Relaxed structures from a DFT study of a Ga dangling bond (backed by two As and one O) near the interface of Al2O3 on Ga-terminated GaAs(001)

They can include metastable forms and reference structures, such as a clean host or a free molecule. Learned potentials proposed many of the starting structures, and made any amorphous part.

A reaction's end (Al56As48Ga56H2O95), relaxed in r2SCAN:
257
Lattice="11.3358 0 0 0 11.3358 0 -0.0466 0.1965 31.2178" pbc="T T T"
Ga 8.667 8.697 0.17
Ga 2.575 8.817 0.239
Ga 8.165 2.742 0.27
O 1.733 4.082 0.265
Ga 5.796 5.5 0.335
Ga 0.133 11.25 0.321
Ga 5.27 0.466 0.498
Ga 2.866 2.899 0.994
As 9.824 4.283 1.386
As 1.269 7.142 1.476
As 7.074 7.256 1.492
As 4.112 10.043 1.706
As 9.905 10.047 1.746
As 1.347 1.32 1.92
As 6.974 1.446 1.879
As 4.378 4.43 1.964
Ga 8.472 5.725 2.921
Ga 11.23 2.952 2.993
Ga 2.703 5.83 3.04
Ga 5.62 8.592 3.005
Ga 11.307 8.519 3.055
Ga 8.459 0.029 3.202
Ga 5.713 2.95 3.335
Ga 2.796 11.331 3.3
As 1.344 4.329 4.449
As 9.866 7.104 4.447
As 9.863 1.543 4.506
As 4.181 7.206 4.46
As 7.015 9.937 4.532
As 4.219 1.487 4.615
As 7.152 4.412 4.57
As 1.339 9.902 4.585
Ga 11.276 0.077 5.91
Ga 2.754 2.925 5.938
Ga 11.287 5.726 5.905
Ga 5.609 5.78 5.893
Ga 8.46 8.512 5.91
Ga 5.643 0.053 5.984
Ga 8.494 2.929 5.974
Ga 2.805 8.549 5.973
As 1.359 1.472 7.349
As 4.213 4.34 7.318
As 9.874 9.97 7.313
As 7.067 1.494 7.361
As 9.907 4.321 7.376
As 1.377 7.125 7.351
As 7.029 7.141 7.358
As 4.215 9.969 7.376
Ga 8.485 11.388 8.75
Ga 5.62 2.91 8.751
Ga 11.29 2.88 8.784
Ga 2.808 5.731 8.764
Ga 8.454 5.714 8.769
Ga 5.635 8.565 8.791
Ga 11.306 8.574 8.752
Ga 2.786 11.383 8.767
As 4.225 1.455 10.149
As 1.398 4.295 10.149
As 9.883 1.445 10.203
As 7.044 4.297 10.198
As 9.882 7.15 10.15
As 4.2 7.162 10.202
As 1.38 9.974 10.214
As 7.082 9.982 10.168
Ga 2.78 2.842 11.538
Ga -0.016 5.73 11.534
Ga 8.432 2.83 11.619
Ga 5.636 5.752 11.597
Ga 8.49 8.563 11.586
Ga 5.666 11.39 11.573
Ga 2.794 8.563 11.667
Ga 11.313 11.395 11.653
As 4.191 4.255 12.893
As 9.924 4.28 12.909
As 1.344 7.099 13.041
As 7.054 7.202 13.004
As 4.276 10.012 13.023
As 7.021 1.416 13.084
As 1.411 1.49 13.056
As 9.912 9.934 13.055
Ga 2.798 5.605 14.338
Ga 8.488 5.678 14.258
Ga 2.941 0.141 14.449
Ga 5.551 2.924 14.397
Ga 11.306 2.961 14.425
Ga 11.311 8.528 14.523
Ga 5.648 8.6 14.509
Ga 8.459 11.282 14.486
As 6.977 4.428 15.626
As 4.368 6.854 15.671
As 9.906 1.459 15.781
As 9.803 7.016 15.839
As 1.621 9.927 15.792
As 1.368 4.329 15.938
As 4.134 1.653 15.984
As 7.095 9.938 16.075
H 3.268 7.657 16.333
Ga 8.246 2.866 16.857
Ga 0.247 0.179 16.97
Ga 5.823 0.396 17.211
Ga 0.148 5.99 17.322
Ga 8.126 7.957 17.354
Ga 5.483 5.385 17.485
Ga 2.368 2.741 17.595
O 7.019 1.76 17.877
O 0.851 7.725 17.942
Ga 2.482 8.78 17.894
O 6.599 7.15 17.972
O 1.277 1.25 18.192
O 8.729 3.675 18.431
O 11.166 10.417 18.436
O 4.204 8.43 18.599
O 4.787 11.253 18.686
Al 11.006 8.718 18.828
O 11.247 5.104 18.923
O 9.367 8 18.875
O 2.77 3.913 18.996
O 2.31 10.066 19.318
Al 7.551 2.455 19.482
Al 5.794 7.621 19.524
Al 1.071 11.348 19.594
Al 10.021 3.893 19.675
Al 4.071 9.79 19.802
Al 4.363 4.096 20.025
Al 5.2 0.842 20.093
O 6.409 3.793 20.089
Al 1.37 4.779 20.125
O 4.887 6.095 20.231
O 6.91 0.779 20.316
O 9.115 2.344 20.337
O 1.857 6.645 20.284
O 0.318 3.193 20.361
O 7.303 6.924 20.436
O 6.03 9.33 20.387
Al 8.843 7.695 20.601
O 11.269 8.626 20.598
O 4.329 2.275 20.671
Al 7.235 5.208 20.823
O 10.866 11.308 20.776
O 9.047 4.946 20.854
O 1.832 0.923 21.027
Al 3.437 6.729 21.05
O 8.697 9.381 21.117
O 3.825 8.478 21.163
Al 7.301 10.524 21.189
O 4.288 11.065 21.184
O 3.058 4.688 21.263
Al 9.719 1.159 21.371
Al 0.55 7.106 21.414
Al 10.358 9.832 21.604
Al 0.883 2.252 21.691
O 0.301 5.321 21.659
Al 3.382 1.221 21.817
O 9.863 7.155 22.068
O 8.556 0.252 22.23
Al 4.997 9.29 22.272
Al 9.984 5.28 22.399
O 6.752 5.222 22.537
O 10.758 1.862 22.639
O 2.152 2.779 22.832
O 6.452 10.34 22.831
O 3.52 6.581 22.92
Al 2.958 4.516 23.027
O 1.03 7.711 23.025
O 6.019 7.889 23.033
O 6.663 2.121 23.262
O 9.013 3.869 23.315
Al 5.374 6.2 23.321
O 10.727 9.717 23.332
O 3.966 0.876 23.461
Al 7.222 3.806 23.51
O 4.609 4.396 23.613
O 3.705 9.428 23.614
Al 7.645 0.363 23.756
Al 10.628 7.635 23.835
Al 2.623 7.943 23.809
Al 9.833 2.477 24.019
O 10.627 5.839 24.035
Al 7.129 8.867 24.088
O 1.476 0.713 24.292
Al 5.322 1.635 24.276
Al 0.36 10.694 24.477
Al 3.058 10.921 24.465
Al 1.534 2.599 24.625
O 2.015 4.472 24.568
O 8.227 10.204 24.57
O 8.755 7.824 24.684
O 8.748 1.408 24.845
O 11.151 3.104 24.974
O 1.739 9.707 25.021
O 5.287 6.299 25.077
O 6.405 0.511 25.21
O 6.801 4.219 25.159
Al 4.989 4.471 25.401
Al 10.867 4.824 25.41
O 4.665 2.665 25.518
O 2.31 7.204 25.483
Al 9.461 9.4 25.512
O 10.998 8.184 25.58
O 6.099 8.967 25.62
O 10.59 10.794 25.833
O 3.971 11.41 25.944
Al 2.237 5.481 26.031
Al 1.313 8.482 26.242
O 9.381 5.14 26.337
Al 5.843 7.345 26.342
Al 7.782 1.163 26.424
O 2.023 2.326 26.385
Al 5.635 10.535 26.371
Al 8.953 7.107 26.508
Al 3.698 1.746 26.612
Al 7.592 4.579 26.713
O 3.749 4.879 26.654
O 0.618 5.252 26.753
O 7.328 6.513 26.817
O 7.919 2.793 27.046
O 8.858 8.919 27.104
O 4.608 7.24 27.591
Al 10.534 11.101 27.562
O 6.674 11.5 27.613
O 9.068 0.693 27.808
Al 0.86 2.309 27.784
O 6.049 4.533 27.808
O 2.081 9.026 27.76
O 4.82 9.846 27.848
O 0.698 0.564 28.025
O 10.671 3.169 27.997
O 9.938 6.925 28.002
Al 10.399 5.184 28.109
O 4.349 1.689 28.226
Al 4.51 5.544 28.272
Al 9.011 2.663 28.437
Al 3.739 8.544 28.393
O 11.003 9.706 28.509
O 8.632 4.522 28.762
Al 9.65 8.556 28.771
Al 4.829 11.321 28.775
Al 1.421 10.36 28.923
O 1.858 2.842 29.133
O 3.041 5.38 29.136
Al 7.691 11.459 29.222
Al 6.953 4.864 29.299
O 3.02 11.298 29.297
Al 3.137 1.724 29.544
O 0.103 5.351 29.589
O 5.69 6.043 29.741
O 8.424 9.845 29.719
Al 1.715 4.579 29.808
O 8.283 1.851 29.883
O 3.515 8.48 30.071
O 6.009 11.45 30.087
H 10.775 0.954 30.405
O 9.786 7.728 30.475
O 1.173 10.136 30.706
O 6.901 4.219 30.931
O 3.947 1.969 31.065
Ga 10.859 6.263 31.146

A reaction's end (Al56As48Ga56H2O95), relaxed in r2SCAN:
257
Lattice="11.3358 0 0 0 11.3358 0 -0.0466 0.1965 31.2178" pbc="T T T"
Ga 8.667 8.692 0.168
Ga 2.582 8.824 0.248
Ga 8.166 2.746 0.284
O 1.719 4.077 0.265
Ga 5.793 5.513 0.339
Ga 0.134 11.257 0.316
Ga 5.273 0.476 0.507
Ga 2.864 2.905 0.993
As 9.817 4.299 1.39
As 1.262 7.158 1.477
As 7.063 7.274 1.492
As 4.104 10.064 1.715
As 9.892 10.066 1.736
As 1.335 1.336 1.917
As 6.963 1.467 1.891
As 4.362 4.452 1.958
Ga 8.46 5.751 2.918
Ga 11.224 2.975 2.99
Ga 2.692 5.853 3.04
Ga 11.295 8.545 3.047
Ga 5.612 8.616 3.007
Ga 8.452 0.05 3.199
Ga 2.783 0.02 3.3
Ga 5.697 2.982 3.333
As 1.326 4.362 4.447
As 9.847 7.14 4.439
As 9.846 1.574 4.5
As 4.162 7.239 4.458
As 6.999 9.971 4.531
As 4.198 1.525 4.609
As 7.131 4.45 4.564
As 1.318 9.934 4.579
Ga 11.258 0.114 5.903
Ga 2.735 2.965 5.933
Ga 5.59 5.821 5.89
Ga 11.266 5.767 5.895
Ga 8.444 8.551 5.905
Ga 5.624 0.097 5.973
Ga 8.473 2.968 5.961
Ga 2.783 8.59 5.966
As 1.333 1.519 7.34
As 7.038 1.548 7.349
As 4.185 4.388 7.313
As 1.346 7.176 7.341
As 7.003 7.193 7.349
As 9.85 10.017 7.306
As 9.874 4.371 7.359
As 4.184 10.027 7.36
Ga 8.459 0.11 8.731
Ga 5.592 2.964 8.745
Ga 11.278 8.626 8.749
Ga 2.76 0.104 8.761
Ga 11.259 2.937 8.759
Ga 2.777 5.787 8.75
Ga 8.425 5.767 8.757
Ga 5.606 8.629 8.769
As 4.189 1.522 10.148
As 1.35 4.359 10.125
As 9.844 7.204 10.142
As 7.044 10.054 10.144
As 9.849 1.514 10.18
As 7.005 4.368 10.191
As 4.166 7.233 10.172
As 1.353 10.032 10.205
Ga 2.734 2.928 11.518
Ga 11.287 5.792 11.53
Ga 5.634 0.12 11.562
Ga 11.278 0.131 11.622
Ga 8.404 2.905 11.596
Ga 5.594 5.841 11.577
Ga 8.44 8.628 11.555
Ga 2.77 8.623 11.658
As 4.096 4.4 12.867
As 9.871 4.358 12.912
As 1.364 1.575 13.026
As 1.313 7.163 13.027
As 6.985 7.302 12.994
As 9.864 10.004 12.996
As 4.262 10.065 13.012
As 6.976 1.521 13.059
Ga 8.454 5.814 14.227
Ga 5.46 3.051 14.306
Ga 2.897 0.204 14.387
Ga 11.287 3.058 14.416
Ga 2.745 5.714 14.414
Ga 8.382 11.32 14.412
Ga 11.277 8.616 14.463
Ga 5.582 8.651 14.573
As 6.839 4.611 15.577
As 9.949 1.407 15.669
H 7.838 3.437 15.748
As 1.637 9.94 15.702
As 4.23 6.994 15.807
As 9.786 7.114 15.8
As 4.117 1.751 15.894
As 1.308 4.383 15.981
As 7.104 10.02 16.055
Ga 0.273 0.141 16.89
Ga 5.804 0.491 17.109
Ga 8.555 2.602 17.164
Ga 0.061 6.074 17.334
Ga 2.766 8.272 17.264
Ga 8.264 8.124 17.416
Ga 2.348 2.721 17.543
Ga 5.469 5.622 17.638
O 0.98 7.706 17.843
O 7.052 1.824 17.97
O 6.647 7.428 18.041
O 1.27 1.249 18.124
O 9.095 3.979 18.115
O 10.985 10.55 18.35
O 4.679 11.331 18.431
O 3.895 8.482 18.683
O 9.59 8.145 18.793
Al 0.066 8.886 18.858
O 11.237 5.276 19
O 2.756 3.784 19.061
Al 0.867 0.136 19.562
Al 9.981 3.958 19.614
O 1.681 9.895 19.568
Al 7.248 2.214 19.72
Al 6.157 7.709 19.736
Al 5.034 0.426 20.01
Al 1.309 4.753 20.03
Al 3.294 9.43 20.003
O 8.965 2.279 20.119
Al 4.353 3.7 20.067
O 0.236 3.155 20.221
O 6.309 3.719 20.163
O 6.734 0.6 20.371
O 1.951 6.484 20.375
O 7.666 6.927 20.391
O 5.269 6.332 20.476
Al 9.196 7.752 20.536
O 4.326 1.982 20.627
O 11.17 8.472 20.646
O 6.096 9.274 20.606
O 10.767 11.327 20.747
Al 7.169 5.273 20.834
O 9.011 4.794 20.899
O 1.727 0.989 20.974
Al 3.597 6.535 21.069
O 3.986 10.811 21.084
O 8.768 9.356 21.212
Al 9.644 1.218 21.294
O 3.435 4.624 21.282
O 3.67 8.32 21.328
Al 7.343 10.45 21.305
Al 0.594 6.969 21.476
Al 0.844 2.355 21.646
Al 10.421 9.848 21.633
O 0.356 5.153 21.696
Al 3.28 1.095 21.792
O 9.963 7.024 22.112
O 8.508 0.317 22.215
Al 5.002 9.215 22.248
Al 9.979 5.179 22.419
O 10.697 1.948 22.543
O 6.813 5.226 22.575
O 2.177 2.781 22.768
O 6.427 10.33 22.9
Al 3.095 4.463 23.042
O 3.565 6.429 22.977
O 1.07 7.638 23.054
O 6.029 7.854 23.068
O 6.674 2.097 23.28
O 10.816 9.761 23.329
O 3.995 0.791 23.398
O 8.999 3.841 23.38
Al 5.437 6.154 23.36
Al 7.207 3.789 23.547
O 3.731 9.358 23.644
O 4.73 4.303 23.665
Al 7.656 0.352 23.784
Al 2.691 7.84 23.776
Al 10.668 7.523 23.864
Al 9.839 2.445 24.021
O 10.682 5.742 24.061
Al 7.134 8.854 24.098
O 1.514 0.714 24.245
Al 5.318 1.587 24.264
O 8.277 10.166 24.53
Al 0.406 10.701 24.506
Al 3.097 10.861 24.467
Al 1.578 2.578 24.61
O 2.115 4.402 24.571
O 8.806 7.778 24.695
O 8.775 1.373 24.866
O 11.186 3.047 24.959
O 5.318 6.259 25.113
O 1.772 9.739 25.087
O 6.433 0.487 25.228
O 6.839 4.187 25.21
Al 10.882 4.751 25.446
O 4.678 2.61 25.525
Al 5.036 4.42 25.46
O 2.348 7.17 25.478
Al 9.51 9.371 25.493
O 11.047 8.16 25.57
O 6.139 8.943 25.648
O 10.61 10.783 25.841
O 4.008 11.384 25.928
Al 2.274 5.441 26.024
Al 1.362 8.459 26.237
Al 7.798 1.146 26.446
O 2.037 2.281 26.384
O 9.41 5.108 26.369
Al 5.87 7.32 26.366
Al 5.662 10.513 26.39
Al 8.976 7.093 26.515
Al 3.708 1.704 26.62
O 3.772 4.842 26.685
Al 7.627 4.557 26.753
O 0.661 5.195 26.752
O 7.359 6.495 26.847
O 7.938 2.769 27.075
O 8.896 8.908 27.093
O 4.623 7.223 27.604
Al 10.547 11.079 27.57
O 6.693 11.479 27.63
O 9.086 0.677 27.831
Al 0.875 2.291 27.783
O 6.063 4.516 27.826
O 2.097 8.993 27.779
O 4.83 9.831 27.86
O 0.712 0.546 28.033
O 10.685 3.151 28.007
O 9.966 6.912 28.004
Al 10.406 5.166 28.124
O 4.362 1.661 28.231
Al 4.522 5.53 28.289
Al 3.755 8.524 28.411
Al 9.031 2.637 28.46
O 11.018 9.691 28.525
O 8.641 4.508 28.775
Al 9.666 8.542 28.772
Al 4.837 11.299 28.796
Al 1.432 10.342 28.929
O 1.874 2.835 29.128
O 3.058 5.378 29.163
Al 7.702 11.447 29.236
Al 6.965 4.861 29.316
O 3.029 11.283 29.31
Al 3.146 1.713 29.547
O 0.111 5.343 29.594
O 5.706 6.046 29.745
O 8.43 9.829 29.716
Al 1.723 4.571 29.808
O 8.293 1.839 29.906
O 3.539 8.481 30.093
O 6.019 11.44 30.104
H 10.786 0.96 30.395
O 9.787 7.718 30.477
O 1.178 10.138 30.715
O 6.901 4.222 30.946
O 3.949 1.975 31.067
Ga 10.866 6.259 31.15

A reaction's end (Al56As48Ga56H2O95), relaxed in r2SCAN:
257
Lattice="11.3358 0 0 0 11.3358 0 -0.0466 0.1965 31.2178" pbc="T T T"
Ga 8.663 8.703 0.169
Ga 2.575 8.826 0.246
Ga 8.162 2.752 0.271
O 1.71 4.075 0.273
Ga 5.796 5.506 0.327
Ga 0.131 11.258 0.319
Ga 5.269 0.477 0.507
Ga 2.86 2.906 1
As 9.818 4.298 1.384
As 1.261 7.155 1.475
As 7.064 7.269 1.487
As 4.105 10.059 1.713
As 9.894 10.064 1.742
As 1.336 1.331 1.923
As 6.968 1.466 1.883
As 4.369 4.448 1.956
Ga 8.464 5.746 2.913
Ga 11.223 2.972 2.987
Ga 2.696 5.849 3.035
Ga 11.299 8.539 3.048
Ga 5.614 8.609 3.003
Ga 8.453 0.049 3.198
Ga 5.702 2.972 3.329
Ga 2.788 11.349 3.302
As 1.332 4.354 4.445
As 9.855 7.131 4.441
As 9.85 1.569 4.501
As 4.168 7.229 4.457
As 7.004 9.962 4.528
As 4.207 1.513 4.611
As 7.143 4.436 4.559
As 1.326 9.923 4.58
Ga 11.264 0.105 5.898
Ga 2.742 2.953 5.93
Ga 5.601 5.803 5.877
Ga 11.276 5.756 5.897
Ga 8.452 8.543 5.902
Ga 5.631 0.081 5.978
Ga 8.481 2.958 5.967
Ga 2.792 8.578 5.967
As 1.34 1.504 7.336
As 4.203 4.371 7.305
As 1.36 7.161 7.346
As 7.017 7.168 7.338
As 9.861 10.008 7.306
As 7.049 1.53 7.355
As 9.888 4.359 7.366
As 4.196 10.005 7.369
Ga 8.471 0.095 8.739
Ga 5.601 2.944 8.746
Ga 2.804 5.77 8.744
Ga 11.292 8.617 8.747
Ga 2.766 0.088 8.758
Ga 11.272 2.918 8.764
Ga 8.44 5.758 8.759
Ga 5.62 8.586 8.762
As 4.198 1.497 10.146
As 1.39 4.333 10.114
As 9.864 7.195 10.144
As 7.068 9.999 10.129
As 9.86 1.501 10.194
As 7.022 4.348 10.188
As 4.192 7.197 10.19
As 1.369 10.014 10.21
Ga 2.753 2.9 11.533
Ga 0 5.781 11.494
Ga 5.638 11.386 11.518
Ga 11.289 0.111 11.628
Ga 8.409 2.896 11.612
Ga 5.62 5.792 11.599
Ga 8.468 8.612 11.579
Ga 2.793 8.601 11.658
As 4.127 4.35 12.907
As 9.924 4.384 12.889
As 6.951 1.438 13.011
As 1.366 1.556 13.036
As 1.339 7.144 13.017
As 6.997 7.281 13.015
As 4.272 10.043 13.017
As 9.877 10.005 13.029
Ga 8.564 5.897 14.233
Ga 5.386 2.875 14.332
H 8.024 3.362 14.308
Ga 2.874 0.157 14.394
Ga 11.279 3.033 14.429
Ga 2.769 5.702 14.409
Ga 8.418 11.366 14.449
Ga 0.001 8.625 14.456
Ga 5.603 8.65 14.583
As 7.214 4.142 15.348
As 9.93 1.467 15.77
As 4.258 6.982 15.787
As 9.858 7.154 15.83
As 1.65 9.924 15.76
As 4.08 1.636 15.972
As 1.352 4.36 15.966
As 7.121 10.026 16.064
Ga 0.262 0.148 16.933
Ga 8.26 2.75 16.957
Ga 5.745 0.373 17.225
Ga 0.133 6.048 17.312
Ga 2.859 8.231 17.301
Ga 5.898 5.723 17.416
Ga 8.36 8.217 17.424
Ga 2.363 2.714 17.572
O 6.948 1.733 17.917
O 6.708 7.511 17.936
O 1.068 7.653 17.877
O 1.271 1.258 18.162
O 11.045 10.504 18.396
O 8.601 3.701 18.462
O 4.638 11.194 18.618
O 4.131 8.431 18.662
O 9.653 8.086 18.834
O 11.17 5.107 18.891
Al 0.159 8.851 18.884
O 2.837 3.801 19.047
O 1.882 9.925 19.449
Al 7.423 2.391 19.55
Al 5.945 7.788 19.568
Al 0.943 11.432 19.585
Al 9.904 3.889 19.682
Al 3.547 9.584 19.873
Al 1.244 4.746 20.041
Al 5.142 0.522 20.106
O 6.248 3.75 20.098
Al 4.346 3.707 20.156
O 5.152 6.262 20.229
O 6.846 0.684 20.339
O 9.037 2.294 20.314
O 0.261 3.157 20.29
O 1.92 6.471 20.329
O 7.494 6.989 20.324
Al 9.049 7.725 20.52
O 6.086 9.327 20.54
O 4.335 2.009 20.71
O -0.009 8.545 20.662
Al 7.061 5.323 20.752
O 10.832 11.303 20.791
O 8.951 4.902 20.865
O 1.77 0.962 21.01
Al 3.569 6.569 21.018
O 8.775 9.373 21.137
O 3.727 8.363 21.217
O 4.096 10.855 21.179
O 3.385 4.641 21.317
Al 7.358 10.482 21.264
Al 9.688 1.153 21.38
Al 0.604 7.018 21.461
O 0.275 5.232 21.639
Al 10.433 9.801 21.619
Al 0.856 2.307 21.686
Al 3.31 1.076 21.839
O 9.914 7.112 22.07
Al 4.988 9.26 22.222
O 8.534 0.261 22.259
Al 9.924 5.254 22.386
O 6.72 5.24 22.509
O 10.73 1.901 22.618
O 2.152 2.8 22.811
O 3.562 6.486 22.946
O 6.434 10.338 22.876
Al 3.06 4.488 23.066
O 1.065 7.639 23.06
O 6.007 7.876 23.056
O 6.654 2.119 23.271
O 8.979 3.867 23.325
O 10.774 9.703 23.347
Al 5.401 6.187 23.377
O 3.977 0.826 23.461
Al 7.183 3.819 23.496
O 3.703 9.384 23.623
O 4.684 4.332 23.703
Al 7.634 0.363 23.785
Al 10.644 7.594 23.844
Al 2.674 7.87 23.79
Al 9.814 2.486 24.024
O 10.629 5.8 24.025
Al 7.106 8.881 24.092
O 1.488 0.713 24.262
Al 5.315 1.632 24.283
Al 0.379 10.696 24.496
Al 3.075 10.875 24.489
Al 1.54 2.596 24.618
O 2.059 4.45 24.576
O 8.234 10.195 24.573
O 8.778 7.812 24.69
O 8.75 1.405 24.861
O 11.156 3.094 24.967
O 5.304 6.285 25.128
O 1.747 9.734 25.08
O 6.407 0.509 25.227
O 6.843 4.226 25.171
Al 10.88 4.811 25.412
Al 5.039 4.445 25.487
O 2.341 7.192 25.488
Al 9.476 9.391 25.502
O 4.695 2.635 25.567
O 11.019 8.161 25.587
O 6.108 8.964 25.644
O 10.591 10.792 25.835
Al 2.257 5.469 26.033
O 3.979 11.391 25.959
Al 1.335 8.466 26.246
O 9.406 5.138 26.348
Al 7.782 1.165 26.437
O 2.025 2.306 26.382
Al 5.865 7.345 26.376
Al 5.645 10.533 26.392
Al 8.978 7.112 26.51
Al 3.696 1.723 26.629
Al 7.629 4.583 26.722
O 3.749 4.863 26.691
O 0.637 5.24 26.75
O 7.357 6.518 26.844
O 7.925 2.793 27.061
O 8.879 8.922 27.104
O 4.613 7.239 27.61
Al 10.534 11.094 27.564
O 6.681 11.5 27.628
O 9.075 0.696 27.821
Al 0.864 2.304 27.783
O 6.051 4.539 27.79
O 2.085 9.007 27.781
O 4.829 9.843 27.87
O 0.701 0.559 28.028
O 10.679 3.169 28.002
O 9.958 6.927 28.007
Al 10.411 5.184 28.107
O 4.347 1.678 28.243
Al 4.507 5.546 28.288
Al 9.021 2.658 28.444
Al 3.745 8.542 28.412
O 11.007 9.707 28.522
O 8.634 4.523 28.758
Al 9.657 8.555 28.773
Al 4.828 11.315 28.797
Al 1.419 10.353 28.928
O 1.86 2.841 29.134
O 3.054 5.379 29.178
Al 7.695 11.462 29.23
Al 6.956 4.864 29.288
O 3.017 11.291 29.312
Al 3.131 1.719 29.556
O 0.108 5.353 29.591
O 5.7 6.046 29.734
O 8.424 9.846 29.721
Al 1.715 4.574 29.817
O 8.289 1.854 29.893
O 3.532 8.482 30.094
O 6.013 11.454 30.103
H 10.782 0.965 30.401
O 9.784 7.731 30.478
O 1.169 10.139 30.714
O 6.898 4.222 30.923
O 3.94 1.974 31.075
Ga 10.859 6.268 31.143
